Relaxed structures: P63/mmc LiO(11-20) on Pnma Sb2S3(100)

2 cells of LiO(11-20) on 2 of Sb2S3(100), with [0001] along [010]; the film is strained by +4.5% and +1.5% in the plane and −1.2% along its normal. The learned potential PET-MAD placed the film on the substrate, for up to three pairs of terminations. DFT then relaxed up to 6 Å on each side of the interface, with the rest of the substrate held and the rest of the film rigid, and the same atoms of each slab alone.

The interface (88 Li, 88 O, 48 S and 32 Sb atoms), relaxed in r2SCAN+rVV10:
256
Lattice="7.6777 0 0 0 11.2201 0 0 0 53.76" pbc="T T F"
S 0.951 2.081 7.294
S 4.79 2.081 7.294
Sb 2.872 0.428 7.983
Sb 6.71 0.428 7.983
S 2.871 4.945 8.034
S 6.71 4.945 8.034
S 0.956 9.772 9.11
S 4.794 9.772 9.11
Sb 0.952 3.829 9.222
Sb 4.791 3.829 9.222
Sb 2.875 7.598 9.971
Sb 6.714 7.598 9.971
S 2.875 1.307 10.254
S 6.713 1.307 10.254
S 0.954 6.249 11.005
S 4.793 6.249 11.005
Sb 0.949 10.801 11.346
Sb 4.788 10.801 11.346
S 2.873 9.023 12.022
S 6.712 9.023 12.022
S 0.96 3.47 13.024
S 4.799 3.47 13.024
Sb 2.879 5.224 13.676
Sb 6.718 5.224 13.676
S 2.879 0.681 13.948
S 6.718 0.681 13.948
S 0.96 6.979 14.797
S 4.799 6.979 14.797
Sb 0.96 1.948 15.041
Sb 4.799 1.948 15.041
Sb 2.879 9.272 15.697
Sb 6.718 9.272 15.697
S 2.879 4.241 15.942
S 6.718 4.241 15.942
S 0.96 10.539 16.791
S 4.799 10.539 16.791
Sb 0.96 5.997 17.062
Sb 4.799 5.997 17.062
S 2.879 7.751 17.715
S 6.718 7.751 17.715
S 0.96 2.14 18.746
S 4.799 2.14 18.746
Sb 2.879 0.387 19.398
Sb 6.718 0.387 19.398
S 2.879 4.929 19.67
S 6.718 4.929 19.67
S 0.96 9.851 20.518
S 4.799 9.851 20.518
Sb 0.96 3.662 20.763
Sb 4.799 3.662 20.763
Sb 2.879 7.558 21.419
Sb 6.718 7.558 21.419
S 2.879 1.369 21.664
S 6.718 1.369 21.664
S 0.96 6.291 22.512
S 4.799 6.291 22.512
Sb 0.96 10.834 22.784
Sb 4.799 10.834 22.784
S 2.879 9.08 23.436
S 6.718 9.08 23.436
S 0.897 3.529 24.374
S 4.931 3.55 24.479
Sb 6.792 5.247 25.114
S 6.682 0.613 25.332
S 2.934 0.797 25.344
Sb 3.03 5.486 25.258
S 1.063 6.995 26.323
Sb 4.807 2.006 26.438
Sb 1.089 2.199 26.426
S 4.745 6.98 26.405
Sb 6.779 9.823 26.94
Sb 2.946 9.448 27.193
S 2.846 4.011 27.282
S 6.792 4.272 27.432
S 0.969 10.697 28.304
S 4.899 10.72 28.294
Sb 0.847 5.817 28.466
Sb 4.619 6.246 28.945
S 6.729 7.475 29.328
S 2.937 8.105 29.273
Li 3.606 10.267 31.022
Li 7.419 0.226 31.17
O 0.415 4.186 31.208
O 2.798 0.744 31.274
O 4.323 0.778 31.314
O 6.566 4.168 31.291
Li 3.555 4.476 31.328
Li 7.29 5.918 31.305
O 2.827 6.158 31.336
O 4.334 6.254 31.254
Li 1.645 2.382 31.394
Li 5.463 2.409 31.425
Li 1.513 8.159 31.368
O 0.454 9.77 31.425
O 6.62 9.823 31.433
Li 5.603 8.197 31.451
O 0.481 1.439 32.658
O 6.635 1.446 32.68
O 2.77 3.395 32.718
O 4.302 3.427 32.73
Li 1.608 5.228 32.736
O 0.468 7.042 32.719
O 2.77 9.031 32.692
O 4.293 9.068 32.656
Li 1.659 10.822 32.676
Li 5.461 10.879 32.703
Li 3.541 1.525 32.825
Li 7.387 3.313 32.769
Li 5.492 5.214 32.799
O 6.62 7.053 32.776
Li 3.531 7.203 32.774
Li 7.394 8.941 32.906
O 2.789 0.533 34.321
Li 7.395 0.537 34.267
O 4.324 0.563 34.33
Li 1.631 2.402 34.32
O 0.476 4.316 34.292
Li 3.535 4.319 34.303
O 6.621 4.295 34.312
O 2.78 6.152 34.309
O 4.312 6.18 34.282
Li 7.403 6.154 34.314
Li 1.648 8.05 34.323
Li 3.555 9.929 34.267
Li 5.476 2.411 34.354
Li 5.478 8.049 34.36
O 0.479 9.946 34.365
O 6.621 9.926 34.369
Li 3.552 1.472 35.832
O 6.624 1.485 35.83
O 0.478 1.589 35.831
O 2.792 3.269 35.829
O 4.323 3.375 35.834
Li 7.397 3.388 35.831
Li 1.636 5.231 35.83
Li 5.474 5.23 35.831
Li 3.552 7.082 35.832
O 6.624 7.095 35.83
O 0.478 7.2 35.831
O 2.792 8.879 35.829
O 4.323 8.985 35.834
Li 7.397 8.998 35.831
Li 1.636 10.841 35.83
Li 5.474 10.84 35.831
O 2.792 0.464 37.361
O 4.323 0.57 37.366
Li 7.397 0.583 37.362
Li 1.636 2.426 37.362
Li 5.474 2.425 37.363
Li 3.552 4.277 37.364
O 6.624 4.29 37.362
O 0.478 4.394 37.362
O 2.792 6.074 37.361
O 4.323 6.18 37.366
Li 7.397 6.193 37.362
Li 1.636 8.036 37.362
Li 5.474 8.035 37.363
Li 3.552 9.887 37.364
O 6.624 9.9 37.362
O 0.478 10.005 37.362
Li 3.552 1.472 38.895
O 6.624 1.485 38.893
O 0.478 1.589 38.894
O 2.792 3.269 38.893
O 4.323 3.375 38.897
Li 7.397 3.388 38.894
Li 1.636 5.231 38.893
Li 5.474 5.23 38.895
Li 3.552 7.082 38.895
O 6.624 7.095 38.893
O 0.478 7.2 38.894
O 2.792 8.879 38.893
O 4.323 8.985 38.897
Li 7.397 8.998 38.894
Li 1.636 10.841 38.893
Li 5.474 10.84 38.895
O 2.792 0.464 40.424
O 4.323 0.57 40.429
Li 7.397 0.583 40.426
Li 1.636 2.426 40.425
Li 5.474 2.425 40.426
Li 3.552 4.277 40.427
O 6.624 4.29 40.425
O 0.478 4.394 40.426
O 2.792 6.074 40.424
O 4.323 6.18 40.429
Li 7.397 6.193 40.426
Li 1.636 8.036 40.425
Li 5.474 8.035 40.426
Li 3.552 9.887 40.427
O 6.624 9.9 40.425
O 0.478 10.005 40.426
Li 3.552 1.472 41.959
O 6.624 1.485 41.957
O 0.478 1.589 41.957
O 2.792 3.269 41.956
O 4.323 3.375 41.961
Li 7.397 3.388 41.958
Li 1.636 5.231 41.957
Li 5.474 5.23 41.958
Li 3.552 7.082 41.959
O 6.624 7.095 41.957
O 0.478 7.2 41.957
O 2.792 8.879 41.956
O 4.323 8.985 41.961
Li 7.397 8.998 41.958
Li 1.636 10.841 41.957
Li 5.474 10.84 41.958
Li 1.633 2.425 43.426
Li 5.47 2.428 43.395
Li 1.633 8.035 43.426
Li 5.47 8.038 43.395
O 2.789 0.548 43.46
Li 7.394 0.526 43.488
O 4.326 0.573 43.463
O 0.483 4.31 43.462
Li 3.551 4.332 43.489
O 6.627 4.286 43.459
Li 7.394 6.136 43.488
O 2.789 6.158 43.46
O 4.326 6.183 43.463
O 0.483 9.92 43.462
Li 3.551 9.942 43.489
O 6.627 9.896 43.459
Li 3.555 1.591 44.95
Li 7.389 3.265 44.949
Li 3.555 7.201 44.95
Li 7.389 8.875 44.949
Li 1.633 5.227 45.032
Li 5.471 5.235 45.024
Li 1.633 10.838 45.032
Li 5.471 10.845 45.024
O 0.482 1.378 45.09
O 6.634 1.377 45.084
O 2.789 3.478 45.088
O 4.314 3.48 45.088
O 0.482 6.988 45.09
O 6.634 6.987 45.084
O 2.789 9.088 45.088
O 4.314 9.09 45.088
Li 1.634 2.43 46.336
Li 5.472 2.427 46.331
Li 1.634 8.04 46.336
Li 5.472 8.037 46.331
Li 7.394 0.14 46.515
O 2.793 0.789 46.463
O 4.322 0.79 46.464
O 0.479 4.066 46.466
O 6.628 4.066 46.461
Li 3.559 4.717 46.519
Li 7.394 5.75 46.515
O 2.793 6.399 46.463
O 4.322 6.4 46.464
O 0.479 9.676 46.466
O 6.628 9.676 46.461
Li 3.559 10.327 46.519

The strained slab of P63/mmc LiO(11-20) alone (88 Li and 88 O atoms), relaxed in r2SCAN+rVV10:
176
Lattice="7.6777 0 0 0 11.2201 0 0 0 28.8" pbc="T T F"
Li 7.389 0.142 6.753
O 2.789 0.763 6.827
O 4.324 0.764 6.83
O 0.481 4.071 6.827
O 6.624 4.071 6.829
Li 3.558 4.692 6.753
Li 7.39 5.753 6.752
O 2.789 6.374 6.827
O 4.324 6.375 6.83
O 0.481 9.681 6.827
O 6.624 9.68 6.828
Li 3.559 10.302 6.752
Li 1.635 2.417 6.94
Li 5.474 2.417 6.949
Li 1.635 8.027 6.94
Li 5.474 8.027 6.949
O 0.482 1.37 8.196
O 6.632 1.367 8.199
O 2.788 3.465 8.196
O 4.316 3.468 8.2
Li 1.635 5.222 8.219
Li 5.474 5.223 8.229
O 0.483 6.98 8.196
O 6.632 6.977 8.199
O 2.788 9.075 8.196
O 4.316 9.079 8.2
Li 1.634 10.831 8.218
Li 5.472 10.834 8.229
Li 3.555 1.572 8.33
Li 7.391 3.263 8.33
Li 3.555 7.182 8.33
Li 7.391 8.873 8.33
O 2.789 0.54 9.837
Li 7.393 0.51 9.791
O 4.323 0.564 9.839
Li 1.634 2.416 9.834
O 0.48 4.295 9.837
Li 3.553 4.326 9.791
O 6.624 4.272 9.837
Li 7.393 6.12 9.791
O 2.789 6.15 9.837
O 4.323 6.174 9.839
Li 1.634 8.026 9.834
O 0.48 9.905 9.836
Li 3.553 9.936 9.791
O 6.624 9.882 9.837
Li 5.473 2.418 9.865
Li 5.473 8.028 9.865
Li 3.551 1.461 11.338
O 6.624 1.474 11.336
O 0.477 1.579 11.336
O 2.791 3.258 11.335
O 4.322 3.364 11.34
Li 7.396 3.377 11.337
Li 1.635 5.22 11.336
Li 5.473 5.219 11.337
Li 3.551 7.071 11.338
O 6.624 7.085 11.336
O 0.477 7.189 11.336
O 2.791 8.868 11.335
O 4.322 8.974 11.34
Li 7.396 8.987 11.337
Li 1.635 10.83 11.336
Li 5.473 10.829 11.337
O 2.791 0.453 12.867
O 4.322 0.559 12.871
Li 7.396 0.572 12.868
Li 1.635 2.415 12.867
Li 5.473 2.414 12.869
Li 3.551 4.266 12.869
O 6.624 4.279 12.867
O 0.477 4.384 12.868
O 2.791 6.063 12.867
O 4.322 6.169 12.871
Li 7.396 6.182 12.868
Li 1.635 8.025 12.867
Li 5.473 8.024 12.869
Li 3.551 9.876 12.869
O 6.624 9.889 12.867
O 0.477 9.994 12.868
Li 3.551 1.461 14.401
O 6.624 1.474 14.399
O 0.477 1.579 14.4
O 2.791 3.258 14.398
O 4.322 3.364 14.403
Li 7.396 3.377 14.4
Li 1.635 5.22 14.399
Li 5.473 5.219 14.4
Li 3.551 7.071 14.401
O 6.624 7.085 14.399
O 0.477 7.189 14.4
O 2.791 8.868 14.398
O 4.322 8.974 14.403
Li 7.396 8.987 14.4
Li 1.635 10.83 14.399
Li 5.473 10.829 14.4
O 2.791 0.453 15.93
O 4.322 0.559 15.935
Li 7.396 0.572 15.932
Li 1.635 2.415 15.931
Li 5.473 2.414 15.932
Li 3.551 4.266 15.933
O 6.624 4.279 15.931
O 0.477 4.384 15.932
O 2.791 6.063 15.93
O 4.322 6.169 15.935
Li 7.396 6.182 15.932
Li 1.635 8.025 15.931
Li 5.473 8.024 15.932
Li 3.551 9.876 15.933
O 6.624 9.889 15.931
O 0.477 9.994 15.932
Li 3.551 1.461 17.464
O 6.624 1.474 17.463
O 0.477 1.579 17.463
O 2.791 3.258 17.462
O 4.322 3.364 17.467
Li 7.396 3.377 17.463
Li 1.635 5.22 17.463
Li 5.473 5.219 17.464
Li 3.551 7.071 17.464
O 6.624 7.085 17.463
O 0.477 7.189 17.463
O 2.791 8.868 17.462
O 4.322 8.974 17.467
Li 7.396 8.987 17.463
Li 1.635 10.83 17.463
Li 5.473 10.829 17.464
Li 1.632 2.414 18.931
Li 5.47 2.417 18.901
Li 1.632 8.024 18.931
Li 5.47 8.027 18.901
O 2.789 0.537 18.966
Li 7.393 0.516 18.993
O 4.325 0.562 18.969
O 0.482 4.299 18.968
Li 3.55 4.322 18.995
O 6.626 4.275 18.964
O 2.789 6.147 18.966
Li 7.393 6.126 18.993
O 4.325 6.172 18.969
O 0.482 9.909 18.968
Li 3.55 9.931 18.995
O 6.626 9.885 18.964
Li 3.554 1.58 20.456
Li 7.388 3.255 20.455
Li 1.632 5.217 20.538
Li 5.47 5.224 20.53
Li 3.554 7.19 20.456
Li 7.388 8.865 20.455
Li 1.632 10.827 20.538
Li 5.47 10.834 20.53
O 0.481 1.367 20.595
O 6.633 1.366 20.59
O 2.788 3.467 20.594
O 4.313 3.469 20.594
O 0.481 6.978 20.595
O 6.633 6.976 20.59
O 2.788 9.077 20.594
O 4.313 9.079 20.594
Li 1.633 2.419 21.842
Li 5.471 2.416 21.837
Li 1.633 8.029 21.842
Li 5.471 8.026 21.837
Li 7.393 0.13 22.021
O 2.793 0.778 21.969
O 4.321 0.779 21.97
O 0.478 4.055 21.972
O 6.628 4.055 21.967
Li 3.558 4.706 22.024
Li 7.393 5.739 22.021
O 2.793 6.388 21.969
O 4.321 6.389 21.97
O 0.478 9.665 21.972
O 6.628 9.665 21.967
Li 3.558 10.316 22.024
